Relaxed point defects in ZnMgO2 (P4/mmm)

Each is one defect in a periodic cell, named by the atoms that it adds and removes. Nearby atoms may have rearranged, and its site needn't be the most stable one. Unless it was free, the lattice is the bulk crystal's, which may come from another functional.

One interstitial O atom (Mg18O37Zn18, charge -2), loosely relaxed in r2SCAN:
73
Lattice="-2.9992 -2.9992 8.4692 5.9984 -5.9984 4.2346 2.9992 8.9977 0" pbc="T T T"
O 1.502 0.005 0.927
Mg 1.498 -1.476 2.111
Mg 1.526 1.469 2.122
O 3.017 3.004 2.144
Mg 1.504 4.504 2.125
Mg 4.504 4.504 2.115
O 5.994 5.989 2.136
Mg 4.546 1.496 2.164
O 3 5.998 2.157
O -0.312 -0.004 2.412
O 3.31 0.002 2.417
O 4.483 -4.505 4.249
Zn 2.996 -2.984 4.235
Zn 5.97 -2.955 4.246
O 1.51 -1.542 4.247
Zn 5.983 0.034 4.241
O 1.531 1.521 4.223
Zn 0.001 2.962 4.222
Zn 3.02 2.98 4.214
Zn 8.941 3.005 4.208
O 1.501 4.505 4.23
O 4.506 4.514 4.231
Zn 2.988 6.013 4.229
O 4.568 -1.569 4.306
O 7.502 -1.326 4.257
Zn 0.004 0.015 4.271
Zn 3.01 0.003 4.292
O 4.596 1.543 4.289
O 7.502 1.564 4.262
Zn 6.004 3.023 4.262
O 0.057 0.038 6.229
O -0.045 2.969 6.239
O 3.044 2.953 6.247
O -0.012 -3.004 6.343
Mg -1.518 -1.463 6.319
Mg 1.497 -1.5 6.338
O 3.018 -0.018 6.318
Mg 1.505 1.533 6.346
Mg 4.503 1.503 6.35
Mg 1.494 4.442 6.311
Mg 4.475 4.487 6.341
Mg 4.459 -4.499 6.398
O 2.99 -2.998 6.353
O 6.007 -3.001 6.398
Mg 4.51 -1.513 6.37
O 5.988 0.003 6.379
Mg 7.458 1.501 6.4
O 5.925 3.014 6.392
O -1.491 -0.99 8.186
O 1.503 3.991 8.193
Zn 0.04 -3.015 8.411
Zn 3.011 -5.981 8.456
O 1.462 -4.483 8.456
O 4.412 -4.428 8.504
Zn 2.986 -3.005 8.497
O 1.515 -1.562 8.462
O 4.489 -1.462 8.462
Zn 0.047 0.031 8.468
Zn 3.005 -0.037 8.473
Zn 5.982 -0.019 8.486
O 1.515 1.32 8.466
O 7.414 1.425 8.525
O 4.46 1.5 8.462
Zn 3.041 2.947 8.462
Zn -0.048 2.984 8.479
O 2.934 -5.956 10.486
Mg 1.523 -4.491 10.604
Mg 4.49 -4.501 10.594
O 3.061 -2.973 10.604
Mg 4.514 -1.508 10.595
O 3.015 0.004 10.596
O 5.983 -0.001 10.606
Mg 4.496 1.516 10.586

One interstitial Mg atom (Mg19O36Zn18, charge +2), loosely relaxed in r2SCAN:
73
Lattice="-2.9992 -2.9992 8.4692 5.9984 -5.9984 4.2346 2.9992 8.9977 0" pbc="T T T"
O 2.925 -0.013 1.844
O 0.064 -0.007 1.858
Mg 4.502 1.531 2.116
Mg 1.49 4.548 2.138
Mg 4.49 4.492 2.132
O 5.997 5.983 2.145
Mg 1.487 -1.68 2.212
Mg 1.501 1.693 2.201
O 3.009 3.038 2.198
O 2.978 5.984 2.175
Zn 8.242 3.008 4.145
Zn 5.992 -2.925 4.24
O 1.486 -1.479 4.241
O 4.452 -1.452 4.213
O 7.478 -1.45 4.247
Zn 5.943 -0.036 4.239
O 7.396 1.349 4.225
O 1.502 1.461 4.208
O 4.44 1.454 4.196
Zn 5.748 2.978 4.241
O 4.444 -4.305 4.277
Zn 2.966 -2.963 4.271
O -1.471 -1.503 4.257
Zn 0.015 0 4.28
Zn 2.986 0.012 4.267
Zn 0.033 3.014 4.272
Zn 2.959 3.019 4.272
O 1.487 4.535 4.314
O 4.465 4.553 4.284
Zn 2.964 5.988 4.284
O 0.023 0.014 6.347
O -0.019 2.97 6.322
O 3.023 2.965 6.325
O 6.041 2.974 6.277
Mg 4.527 4.434 6.34
Mg 4.502 -4.458 6.355
O 2.973 -2.978 6.433
O 5.983 -2.946 6.417
Mg 4.503 -1.466 6.375
Mg -1.484 -1.446 6.414
Mg 1.526 -1.427 6.353
O 3.01 0.009 6.351
O 5.982 0.001 6.383
Mg 7.479 1.441 6.355
Mg 1.505 1.498 6.374
Mg 4.5 1.467 6.365
Mg 1.492 4.442 6.405
O -0.013 -2.999 6.527
O 1.581 -4.68 8.443
O 4.555 -4.557 8.425
Zn 0.73 -3.009 8.377
Zn 3.058 -6.046 8.475
Zn 3.235 -3.014 8.475
O 4.533 -1.464 8.517
O 1.594 -1.355 8.5
O -1.485 -1.225 8.499
Zn 3.045 0.036 8.483
Zn 6.01 -0.003 8.493
Zn 0.027 0.059 8.488
O 1.514 1.454 8.497
O 4.533 1.467 8.499
Zn -0.029 2.946 8.482
Zn 3.01 2.939 8.471
O 1.489 4.227 8.46
Mg -1.516 -3.002 8.88
O 2.958 -3.02 10.502
O 3.012 -5.993 10.579
Mg 1.512 -4.548 10.581
Mg 4.507 -4.518 10.605
Mg 4.474 -1.558 10.581
Mg 4.489 1.566 10.579
O 3.034 0.012 10.686
O 6.028 0.012 10.781

One interstitial Zn atom (Mg18O36Zn19, charge +2), loosely relaxed in r2SCAN:
73
Lattice="-2.9992 -2.9992 8.4692 5.9984 -5.9984 4.2346 2.9992 8.9977 0" pbc="T T T"
O 0.041 -0.005 2.003
O 2.961 -0.005 1.986
Mg 4.506 1.52 2.118
Mg 1.487 4.54 2.139
Mg 4.495 4.482 2.129
O 5.995 5.987 2.139
O 3.011 3.031 2.175
O 2.978 5.982 2.161
Mg 1.486 -1.697 2.277
Mg 1.498 1.712 2.27
Zn 8.366 3.002 4.054
Zn 5.972 -2.938 4.244
O -1.476 -1.501 4.248
O 4.464 -1.472 4.224
O 7.478 -1.479 4.249
Zn 5.953 -0.029 4.24
O 7.416 1.388 4.233
O 4.458 1.472 4.209
Zn 5.818 2.981 4.242
O 4.449 -4.37 4.268
Zn 2.982 -2.981 4.28
O 1.497 -1.49 4.262
Zn 0.013 -0.001 4.275
Zn 2.995 0.015 4.259
O 1.504 1.483 4.251
Zn 0.019 3.015 4.279
Zn 2.976 3.023 4.275
O 1.488 4.52 4.285
O 4.479 4.532 4.261
Zn 2.964 5.982 4.282
Mg 1.537 -1.427 6.331
O -0.018 2.983 6.346
O 3.016 2.988 6.341
O 6.029 2.983 6.302
Mg 4.534 4.442 6.325
Mg 4.503 -4.474 6.36
O 0.003 -2.993 6.428
O 2.981 -2.988 6.416
O 5.982 -2.959 6.402
Mg -1.495 -1.467 6.385
Mg 4.503 -1.475 6.372
O 0.016 0.004 6.362
O 3.013 0.011 6.354
O 5.989 0.003 6.374
Mg 1.505 1.501 6.368
Mg 4.499 1.477 6.359
Mg 7.48 1.464 6.36
Mg 1.49 4.475 6.381
Zn 0.624 -2.999 8.302
O 4.546 -4.542 8.446
O 1.482 4.271 8.448
Zn 3.049 -6.034 8.473
O 1.571 -4.622 8.458
Zn 3.187 -3.02 8.478
O 4.521 -1.479 8.493
O 1.574 -1.387 8.493
O -1.493 -1.267 8.479
Zn 3.039 0.026 8.472
Zn 6.004 0.003 8.485
Zn 0.034 0.056 8.487
O 1.513 1.481 8.49
O 4.519 1.486 8.478
Zn -0.04 2.942 8.482
Zn 3.021 2.951 8.463
Zn -1.506 -3.002 9.042
O 2.968 -3.022 10.533
Mg 4.473 1.563 10.548
O 2.999 -5.999 10.587
Mg 1.51 -4.533 10.585
Mg 4.505 -4.527 10.601
Mg 4.459 -1.561 10.552
O 3.026 0.005 10.653
O 5.995 0.009 10.658

One interstitial Zn atom (Mg18O36Zn19, charge +1, atomic moments summing to 0.8 μB), loosely relaxed in r2SCAN:
73
Lattice="-2.9992 -2.9992 8.4692 5.9984 -5.9984 4.2346 2.9992 8.9977 0" pbc="T T T"
O 0.045 -0.005 2.097
O 2.956 -0.006 2.059
Mg 4.5 1.513 2.118
Mg 1.486 4.541 2.135
Mg 4.497 4.477 2.127
O 6.001 5.979 2.143
O 3.015 3.032 2.18
O 2.975 5.977 2.169
Mg 1.489 -1.708 2.289
Mg 1.499 1.719 2.287
Zn 8.417 2.998 4.018
Zn 5.974 -2.945 4.245
O -1.485 -1.499 4.247
O 4.477 -1.476 4.23
O 7.482 -1.458 4.249
Zn 5.955 -0.025 4.238
O 7.4 1.404 4.232
O 4.462 1.477 4.217
Zn 5.838 2.98 4.241
O 4.438 -4.385 4.264
Zn 2.986 -2.985 4.281
O 1.507 -1.501 4.272
Zn 0.012 0.001 4.272
Zn 2.992 0.018 4.251
O 1.506 1.503 4.27
Zn 0.011 3.019 4.281
Zn 2.984 3.026 4.279
O 1.486 4.507 4.276
O 4.485 4.521 4.254
Zn 2.959 5.979 4.277
Mg 1.538 -1.43 6.327
O 0.019 0.006 6.35
O 3.016 0.01 6.346
O -0.023 2.987 6.342
O 3.021 2.99 6.338
O 6.026 2.986 6.312
Mg 4.536 4.444 6.319
Mg 4.511 -4.485 6.361
O 0.01 -2.995 6.372
O 2.987 -2.992 6.403
O 5.981 -2.957 6.405
Mg -1.497 -1.474 6.394
Mg 4.504 -1.477 6.37
O 5.989 0.007 6.376
Mg 1.505 1.506 6.372
Mg 4.5 1.48 6.357
Mg 7.485 1.476 6.359
Mg 1.488 4.482 6.39
Zn 0.563 -3.001 8.278
Zn 3.051 -6.031 8.472
O 1.581 -4.608 8.455
O 4.54 -4.525 8.455
Zn 3.158 -3.021 8.471
O 4.511 -1.486 8.481
O 1.585 -1.408 8.485
O -1.48 -1.223 8.486
Zn 3.038 0.021 8.467
Zn 6.004 0.001 8.474
Zn 0.038 0.054 8.486
O 1.511 1.46 8.489
O 4.507 1.491 8.468
Zn -0.041 2.951 8.479
Zn 3.024 2.953 8.461
O 1.489 4.23 8.463
Zn -1.521 -2.997 9.095
O 2.968 -3.019 10.539
Mg 4.457 -1.56 10.543
Mg 4.477 1.559 10.54
O 2.997 -5.995 10.582
Mg 1.506 -4.527 10.584
Mg 4.504 -4.524 10.603
O 3.022 0.001 10.639
O 5.983 0.008 10.584

O in place of one Mg atom (Mg17O37Zn18, charge -2), loosely relaxed in r2SCAN:
72
Lattice="-2.9992 -2.9992 8.4692 5.9984 -5.9984 4.2346 2.9992 8.9977 0" pbc="T T T"
O 1.508 4.506 0.01
Zn 0.04 0.075 0.08
O 2.318 0.312 1.689
O 2.989 -2.948 2.11
Mg 1.378 -1.421 2.084
O -0.242 -0.108 2.107
Mg 4.501 1.599 2.146
O 3.131 3.142 2.131
Mg 1.498 4.419 2.125
Mg 4.514 4.568 2.114
O 2.975 6.013 2.113
O 3.471 -0.062 2.52
Zn 0.04 0.088 4.116
O 4.459 -4.485 4.229
Zn 3 -2.937 4.231
O 1.479 -1.464 4.212
Zn 5.962 0.001 4.225
O 7.452 1.498 4.226
Zn 0.039 2.951 4.169
Zn 2.939 2.962 4.156
O 1.489 4.505 4.229
O 4.504 4.562 4.236
Zn 2.982 6.006 4.196
O 4.57 -1.554 4.275
O 4.534 1.584 4.301
Zn 5.996 3.037 4.254
Zn 6.03 -3.037 4.355
Zn 2.918 0.092 4.359
O 1.493 1.522 4.42
Mg 1.479 -4.473 6.328
O -0.017 -2.985 6.311
Mg -1.528 -1.462 6.252
Mg 1.461 -1.467 6.35
O -0.002 0.008 6.333
Mg 7.419 1.469 6.342
O -0.02 3.01 6.346
Mg 1.459 4.497 6.326
Mg 4.538 -4.479 6.354
O 2.952 -2.964 6.361
O 5.886 -2.893 6.394
Mg 4.477 -1.477 6.374
O 2.995 0.008 6.375
O 5.962 0.027 6.361
Mg 1.456 1.526 6.419
Mg 4.468 1.552 6.369
O 2.985 3.039 6.369
O 5.934 3.04 6.38
O -1.604 -1.434 8.205
Zn -0.056 -2.952 8.335
Zn 2.996 -5.98 8.435
O 1.418 4.465 8.409
O 4.476 -4.479 8.462
O 1.457 -4.437 8.477
Zn 2.986 -2.968 8.485
O 1.482 -1.472 8.485
O 4.461 -1.468 8.484
Zn 2.974 0.031 8.492
Zn 5.966 -0.011 8.461
O 1.509 1.523 8.47
O 4.472 1.528 8.466
O 7.466 1.477 8.452
Zn -0.043 3 8.474
Zn 2.976 3.049 8.475
Zn -0.107 -0.093 8.583
O 2.99 -5.99 10.498
O 5.97 -0.004 10.547
Mg 1.602 -4.577 10.592
Mg 4.526 -4.507 10.585
O 3.072 -2.997 10.585
Mg 4.507 -1.494 10.597
O 3.018 0.034 10.59
Mg 4.512 1.501 10.589

O in place of one Mg atom (Mg17O37Zn18, charge -4), loosely relaxed in r2SCAN:
72
Lattice="-2.9992 -2.9992 8.4692 5.9984 -5.9984 4.2346 2.9992 8.9977 0" pbc="T T T"
O -0.312 -0.107 1.891
O 3.311 -0.141 1.89
O 3.128 3.101 2.036
O 2.942 5.976 2.032
Mg 1.491 4.452 2.071
Mg 4.517 4.554 2.087
Mg 1.49 -0.852 2.204
O 1.509 0.745 3.445
Zn 2.964 2.842 3.953
O 1.482 4.844 4.063
Zn 3.025 5.996 4.138
O 4.475 -4.461 4.169
Zn 3.011 -3.018 4.166
O 1.507 -1.732 4.234
O 7.426 -1.58 4.245
O 4.47 -1.478 4.192
Zn -0.034 0.041 4.21
Zn 3.041 -0.009 4.185
Zn 5.994 -0.03 4.186
O 4.466 1.487 4.19
O 7.354 1.503 4.2
Zn 5.977 2.984 4.209
O 4.487 4.402 4.204
Zn 6.066 -3.107 4.277
O 1.485 2.61 5.004
Mg 1.509 4.285 6.158
Mg 4.526 -4.518 6.28
O 0.014 -3.031 6.34
O 2.995 -3.009 6.321
O 5.851 -2.865 6.278
Mg -1.485 -1.542 6.27
Mg 1.491 -1.518 6.298
Mg 4.449 -1.461 6.302
O 0.032 0.014 6.328
O 2.975 0.012 6.328
O 5.915 0.044 6.272
Mg 4.463 1.539 6.344
Mg 7.425 1.458 6.298
O 5.955 3 6.317
Mg 4.498 4.481 6.341
Mg 1.488 1.523 6.516
O -0.171 3.016 6.662
O 3.166 3.024 6.658
Zn 5.994 -3.1 8.213
O -1.481 -1.511 8.257
O 4.508 -7.38 8.446
Zn 3.001 -6.002 8.418
O 1.645 -4.519 8.437
Zn -2.961 -2.992 8.435
Zn -0.022 -2.98 8.429
O 1.543 -1.474 8.391
Zn 5.959 -0.005 8.426
O 4.516 -4.471 8.453
Zn 3.004 -3.002 8.45
O 4.494 -1.537 8.452
Zn -0.059 -0.059 8.514
Zn 2.999 0.009 8.479
O 4.562 1.408 8.48
O 1.526 1.462 8.505
O 1.51 4.555 8.531
Zn 0.026 3.09 8.565
Zn 2.983 3.106 8.572
Mg 1.579 -4.564 10.544
Mg 1.461 -1.537 10.508
O 3.103 2.896 10.543
O 3.029 -6.02 10.553
Mg 4.527 -4.493 10.614
O 3.037 -3.027 10.563
Mg 4.49 -1.541 10.599
O 3.025 -0.039 10.556
O 5.992 -0.046 10.583
Mg 4.537 1.45 10.561

O in place of one Mg atom (Mg17O37Zn18, charge -1, atomic moments summing to 0.9 μB), loosely relaxed in r2SCAN:
72
Lattice="-2.9992 -2.9992 8.4692 5.9984 -5.9984 4.2346 2.9992 8.9977 0" pbc="T T T"
Zn 0.022 0.059 0.064
O 2.299 0.276 1.688
O 2.983 -2.936 2.108
Mg 1.358 -1.476 2.086
O -0.208 -0.1 2.109
Mg 4.537 1.631 2.147
O 3.128 3.129 2.132
Mg 1.494 4.414 2.13
Mg 4.515 4.562 2.117
O 2.966 6.001 2.107
O 3.447 -0.009 2.486
Zn 0.045 0.084 4.135
O 4.484 -4.473 4.229
Zn 2.997 -2.946 4.239
O 1.49 -1.459 4.205
O 7.487 -1.512 4.245
Zn 5.968 0.004 4.236
O 7.457 1.502 4.224
Zn 0.039 2.943 4.167
Zn 2.941 2.957 4.16
O 1.491 4.5 4.232
O 4.507 4.567 4.238
Zn 2.978 6.001 4.197
O 4.539 -1.529 4.268
O 4.53 1.571 4.299
Zn 5.997 3.04 4.257
Zn 6.035 -3.042 4.353
Zn 2.949 0.073 4.374
O 1.506 1.509 4.414
Mg -1.531 -1.459 6.242
Mg 1.487 -4.474 6.33
O -0.014 -2.987 6.315
Mg 1.463 -1.462 6.347
O -0.008 0.008 6.335
Mg 7.422 1.473 6.341
Mg 1.457 4.489 6.319
Mg 4.54 -4.475 6.362
O 2.951 -2.957 6.365
O 5.885 -2.894 6.388
Mg 4.479 -1.475 6.38
O 2.991 0.01 6.379
O 5.963 0.029 6.361
Mg 1.458 1.524 6.419
Mg 4.473 1.555 6.372
O -0.021 3.006 6.355
O 2.986 3.039 6.368
O 5.944 3.043 6.378
O -1.573 -1.458 8.211
Zn -0.085 -2.947 8.313
Zn 2.996 -5.976 8.436
O 7.476 1.478 8.444
O 1.426 4.479 8.41
O 4.475 -4.482 8.467
O 1.43 -4.414 8.484
Zn 2.984 -2.97 8.484
O 1.461 -1.482 8.488
O 4.457 -1.467 8.488
Zn 2.976 0.036 8.488
Zn 5.969 -0.013 8.459
O 1.503 1.525 8.474
O 4.477 1.532 8.466
Zn -0.044 2.995 8.467
Zn 2.978 3.044 8.473
Zn -0.085 -0.071 8.576
O 2.99 -5.984 10.507
Mg 1.591 -4.574 10.597
Mg 4.518 -4.503 10.582
O 3.044 -2.992 10.592
Mg 4.508 -1.497 10.591
O 3.03 0.046 10.592
O 5.974 -0.003 10.552
Mg 4.515 1.509 10.584

O in place of one Mg atom (Mg17O37Zn18, charge -3, atomic moments summing to 0.9 μB), loosely relaxed in r2SCAN:
72
Lattice="-2.9992 -2.9992 8.4692 5.9984 -5.9984 4.2346 2.9992 8.9977 0" pbc="T T T"
O -0.25 -0.161 1.932
O 3.245 -0.185 1.931
Mg 1.486 -1.234 2.126
O 3.128 3.12 2.074
Mg 1.495 4.424 2.098
Mg 4.528 4.55 2.086
O 2.978 5.994 2.064
O 1.509 0.798 3.368
Zn 3.033 -0.014 4.14
Zn 3.034 2.994 4.07
O 4.484 -4.463 4.188
Zn 3.013 -3.011 4.2
O 1.501 -1.682 4.226
O 4.483 -1.482 4.194
O 7.471 -1.531 4.233
Zn -0.025 0.017 4.154
Zn 5.984 -0.022 4.186
O 4.473 1.487 4.199
O 7.385 1.482 4.191
Zn 6.003 2.986 4.214
O 4.503 4.439 4.223
O 1.49 4.712 4.175
Zn 3.005 5.998 4.18
Zn 6.066 -3.065 4.289
O 1.489 2.212 4.769
Mg 1.505 -4.495 6.347
Mg 4.581 -4.519 6.303
O 2.993 -2.997 6.333
O 5.859 -2.859 6.303
Mg -1.484 -1.501 6.281
Mg 1.486 -1.501 6.308
Mg 4.451 -1.457 6.303
O 0.028 0.017 6.305
O 2.978 0.011 6.323
O 5.94 0.033 6.307
Mg 7.424 1.45 6.29
Mg 4.448 1.536 6.328
O 5.955 2.995 6.314
Mg 1.5 4.423 6.297
O 0.007 -3.005 6.352
Mg 1.488 1.523 6.505
O -0.086 3.052 6.534
O 3.082 3.054 6.527
Zn 5.952 -2.981 8.306
O -1.492 -1.489 8.268
O 4.493 -7.433 8.443
Zn 3.009 -5.998 8.412
O 1.608 -4.529 8.425
O 4.517 -4.484 8.44
Zn 2.985 -3.001 8.445
O 1.523 -1.469 8.419
Zn 5.983 0.005 8.436
Zn -2.95 -2.964 8.47
Zn -0.043 -2.955 8.471
O 4.487 -1.508 8.461
Zn -0.061 -0.05 8.538
Zn 2.989 0.008 8.481
O 4.528 1.445 8.468
O 1.522 1.49 8.494
Zn -0.015 3.052 8.515
Zn 3.015 3.069 8.512
O 1.504 4.524 8.471
O 3.023 -6.006 10.55
Mg 1.581 -4.558 10.539
O 3.04 -3.018 10.548
Mg 1.41 -1.534 10.54
O 3.052 2.946 10.549
Mg 4.545 -4.484 10.58
Mg 4.49 -1.512 10.595
O 3.022 -0.013 10.57
O 5.99 -0.006 10.582
Mg 4.525 1.479 10.57

O in place of one Mg atom (Mg17O37Zn18, charge +1, atomic moments summing to 0.9 μB), loosely relaxed in r2SCAN:
72
Lattice="-2.9992 -2.9992 8.4692 5.9984 -5.9984 4.2346 2.9992 8.9977 0" pbc="T T T"
O 1.493 4.452 0.015
Zn 0.052 0.054 0.054
O 3.016 -2.893 2.115
Mg 1.405 -1.461 2.112
O -0.12 -0.117 2.106
O 2.876 0.317 2.107
O 2.027 1.504 2.127
O 2.872 2.693 2.08
Mg 1.391 4.475 2.111
Mg 4.623 4.625 2.125
O 2.983 5.901 2.107
Zn 0.06 0.069 4.149
O 4.5 -4.481 4.219
Zn 3.027 -2.963 4.244
O 1.51 -1.473 4.189
O 4.44 -1.415 4.175
Zn 5.978 -0.02 4.242
O 4.464 1.531 4.221
O 7.459 1.482 4.231
Zn 0.04 2.933 4.162
O 1.509 4.443 4.204
O 4.473 4.47 4.179
Zn 2.987 5.989 4.2
Zn 6.081 -3.092 4.311
Zn 2.957 0.058 4.335
Zn 2.963 2.97 4.339
Zn 6.011 3.009 4.261
O 1.497 1.514 4.502
Mg -1.503 -1.51 6.228
Mg 1.509 -4.486 6.339
Mg 4.566 -4.493 6.343
O 0.013 -3.023 6.275
O 2.963 -2.988 6.324
O 5.875 -2.889 6.333
Mg 1.489 -1.493 6.322
O 0.003 -0.01 6.316
Mg 7.439 1.482 6.346
Mg 4.455 -1.481 6.352
O 2.998 0.003 6.411
O 5.959 0.02 6.35
Mg 4.486 1.518 6.383
O -0.013 2.994 6.416
O 2.997 3.021 6.424
O 5.959 3.019 6.357
Mg 1.475 4.493 6.354
Mg 1.482 1.505 6.469
O -1.482 -1.526 8.195
Zn 3.02 -5.998 8.442
Zn -0.026 -2.959 8.358
Zn 3.017 -2.995 8.441
Zn -0.038 -0.056 8.37
O 7.478 1.459 8.431
O 4.495 -4.498 8.46
O 1.471 -4.424 8.514
O 1.495 -1.497 8.48
O 4.487 -1.504 8.493
Zn 3.009 0.004 8.489
Zn 5.975 -0.026 8.466
O 1.456 1.462 8.547
O 4.484 1.527 8.491
Zn -0.032 2.995 8.488
Zn 3.017 3.043 8.487
O 1.505 4.52 8.499
O 3.017 -6.015 10.553
Mg 1.63 -4.592 10.595
Mg 4.514 -4.512 10.57
O 2.986 -3.008 10.593
Mg 1.646 -1.492 10.585
Mg 4.533 -1.512 10.597
O 2.982 0.037 10.598
O 5.986 -0.029 10.559
Mg 4.546 1.484 10.592

O in place of one Zn atom (Mg18O37Zn17, charge +2), loosely relaxed in r2SCAN:
72
Lattice="-2.9992 -2.9992 8.4692 5.9984 -5.9984 4.2346 2.9992 8.9977 0" pbc="T T T"
O 2.972 0.003 2.086
Mg 1.486 1.491 2.087
Mg 4.51 1.518 2.126
O 3.016 3.016 2.111
Mg 1.494 4.475 2.111
Mg 4.509 4.516 2.12
O 3.001 6.021 2.072
Mg 1.48 -1.481 2.194
O -0.001 -0.004 2.299
O 4.401 -4.401 4.227
Zn 5.981 -3.098 4.226
Zn 2.989 -2.993 4.249
O 4.498 -1.467 4.232
Zn 2.995 0.022 4.247
Zn 5.95 -0.038 4.224
O 7.369 1.361 4.234
O 1.517 1.519 4.246
O 4.498 1.503 4.24
Zn 3.019 3.005 4.215
Zn 6.072 3.021 4.235
O 1.513 4.492 4.204
O 4.469 4.508 4.239
Zn 2.994 5.997 4.233
O 1.518 7.481 4.236
O 1.517 -1.521 4.262
Zn -0.005 0.01 4.286
Mg 4.505 -4.519 6.314
O 5.994 -3.017 6.337
Mg 4.492 -1.516 6.348
O 0.009 0.013 6.317
Mg 4.508 1.499 6.338
Mg 7.516 1.52 6.324
Mg 1.482 4.516 6.264
Mg 1.499 -4.492 6.357
O -0.021 -2.999 6.39
O 2.988 -2.993 6.399
Mg -1.521 -1.523 6.38
Mg 1.515 -1.49 6.361
O 3.004 0.015 6.361
O 6 -0.013 6.381
Mg 1.511 1.522 6.357
O 0 3.017 6.378
O 2.97 3.037 6.398
O 5.996 2.992 6.351
Zn 5.99 -3.012 8.448
Zn 6.001 -0.006 8.417
Zn 3.019 -6.009 8.465
O 1.437 -4.498 8.467
O 4.492 -4.515 8.479
Zn 3.017 -3.006 8.469
Zn 0.069 -2.914 8.469
O 1.529 -1.454 8.472
O 4.514 -1.516 8.466
O -1.366 -1.389 8.458
Zn 0.038 0.033 8.475
Zn 3.031 -0.012 8.471
O 1.489 1.55 8.458
O 4.527 1.482 8.46
Zn -0.088 2.942 8.463
Zn 3.098 2.909 8.472
O 1.271 4.706 8.467
O 0.289 5.68 8.474
O 6.01 -0.008 10.411
O 2.955 3.04 10.517
O 2.988 -6.011 10.578
Mg 1.479 -4.505 10.575
Mg 4.472 -4.505 10.582
O 2.982 -3.006 10.559
Mg 4.513 -1.486 10.604
O 3.014 0.012 10.586
Mg 4.527 1.473 10.631
O 4.472 -4.532 12.693

O in place of one Zn atom (Mg18O37Zn17, charge -2), loosely relaxed in r2SCAN:
72
Lattice="-2.9992 -2.9992 8.4692 5.9984 -5.9984 4.2346 2.9992 8.9977 0" pbc="T T T"
Mg 1.59 -1.571 2.025
O 3.115 -0.011 2.088
Mg 1.59 1.557 2.062
O 3.025 3.02 2.11
Mg 1.504 4.505 2.077
Mg 4.506 4.493 2.091
O 2.999 6.019 2.086
O 0.531 -0.022 2.493
O 4.336 -4.358 4.149
O 7.323 1.346 4.147
Zn 5.992 -3.162 4.219
Zn 2.964 -2.976 4.195
O 4.527 -1.488 4.215
Zn 5.958 -0.065 4.181
Zn 2.983 0.007 4.194
O 4.478 1.498 4.204
Zn 0.015 2.99 4.206
Zn 3.028 3.019 4.226
Zn 6.11 2.993 4.204
O 1.505 4.503 4.192
O 4.459 4.505 4.205
Zn 2.989 6.02 4.2
O 1.568 -1.551 4.283
Zn -0.025 0.003 4.341
O 1.558 1.56 4.275
O 5.494 -5.971 5.692
Mg 7.424 1.468 6.241
Mg 4.415 -4.448 6.261
O -0.016 -2.987 6.334
O 6.004 -3.014 6.326
Mg 4.501 -1.498 6.326
O 0.016 0.01 6.322
O 3.003 0.004 6.337
Mg 1.512 1.534 6.349
Mg 4.475 1.505 6.303
O -0.005 2.999 6.328
O 2.987 3.01 6.327
O 5.894 3.002 6.317
Mg 4.46 4.503 6.326
O 2.987 -2.987 6.363
Mg -1.548 -1.547 6.4
Mg 1.505 -1.508 6.362
O 5.979 -0.014 6.361
Mg 1.455 4.538 6.376
Zn 2.996 -6.004 8.42
O 1.522 -4.501 8.434
O 4.511 -4.513 8.414
Zn 2.985 -3.005 8.448
O 1.521 -1.493 8.445
O 4.495 -1.525 8.433
Zn 0.023 0.039 8.449
Zn 3.007 -0.006 8.446
Zn 5.997 -0.004 8.442
O 1.494 1.48 8.444
O 4.481 1.507 8.43
O 7.509 1.52 8.399
Zn 3.016 2.987 8.426
O 1.593 4.412 8.44
Zn -0.098 -2.997 8.466
O -1.381 -1.402 8.46
O -1.491 1.488 8.454
Zn -0.025 3.145 8.451
O 5.994 0.003 10.445
Mg 1.532 -4.518 10.547
O 3.019 -3.03 10.509
O 2.995 -0.006 10.548
O 3.014 2.987 10.528
O 3.015 -6.012 10.552
Mg 4.496 -4.496 10.593
Mg 1.538 -1.513 10.563
Mg 4.527 -1.472 10.589
Mg 4.522 1.461 10.59

O in place of one Zn atom (Mg18O37Zn17, charge -4), loosely relaxed in r2SCAN:
72
Lattice="-2.9992 -2.9992 8.4692 5.9984 -5.9984 4.2346 2.9992 8.9977 0" pbc="T T T"
Mg 1.352 1.377 1.679
O 2.962 -2.952 2.097
Mg 1.455 -1.48 2.057
O 3.04 3.042 2.133
Mg 1.522 4.481 2.132
O 2.983 6.001 2.078
O 3.017 -0.063 2.156
Mg 4.546 4.515 2.19
O 0.005 -0.071 2.271
O 6.018 -4.644 4.233
O 3.703 -4.487 4.241
Zn 2.821 -2.873 4.249
Zn 6.003 -2.802 4.24
O 4.499 -1.485 4.235
Zn 2.929 0.03 4.207
Zn 5.98 -0.007 4.219
O 7.398 1.4 4.233
O 4.461 1.472 4.216
Zn 5.91 2.833 4.215
Zn 0 2.939 4.185
Zn 2.92 2.987 4.186
O 1.432 4.462 4.217
O 4.201 4.519 4.233
O 1.474 -1.482 4.265
Zn -0.044 -0.008 4.26
O 1.507 1.516 4.275
Zn 2.894 6.016 4.282
Mg 4.665 -4.637 5.91
O -0.011 -3.047 6.344
O 3.014 0.004 6.317
O 5.983 -0.033 6.336
O 0.051 0.056 6.315
Mg 1.52 1.511 6.347
Mg 4.488 1.472 6.346
Mg 7.519 1.509 6.309
O 3.006 2.966 6.349
Mg 4.542 4.473 6.278
O 2.96 -2.963 6.364
O 5.998 -2.981 6.369
Mg 1.44 -1.494 6.44
Mg 4.47 -1.53 6.371
O 5.976 2.929 6.379
O 0.004 2.976 6.384
Mg 1.477 4.49 6.37
Mg -1.673 -1.664 6.836
Zn 0.085 -3.193 8.449
Zn 3.078 -3.056 8.424
O 4.484 1.471 8.406
O 7.482 1.452 8.401
Zn 3.043 -6.064 8.478
O 1.541 -4.543 8.451
O 4.497 -4.507 8.52
O -0.664 -1.49 8.482
O 1.819 -1.509 8.471
O 4.569 -1.547 8.458
Zn 3.101 -0.009 8.517
Zn 6.001 -0.002 8.484
Zn 0.155 0.155 8.491
O -1.479 1.499 8.467
O 1.533 1.512 8.474
Zn 3.044 2.937 8.499
Zn 0.01 3.152 8.472
O 1.603 4.393 8.451
O 3.001 -5.994 10.538
Mg 1.454 -1.522 10.492
O 5.992 -0.097 10.459
Mg 1.496 -4.55 10.575
Mg 4.524 -4.53 10.581
O 2.997 -3.052 10.603
Mg 4.526 -1.512 10.606
O 3.003 -0.049 10.581
Mg 4.666 1.353 11.039
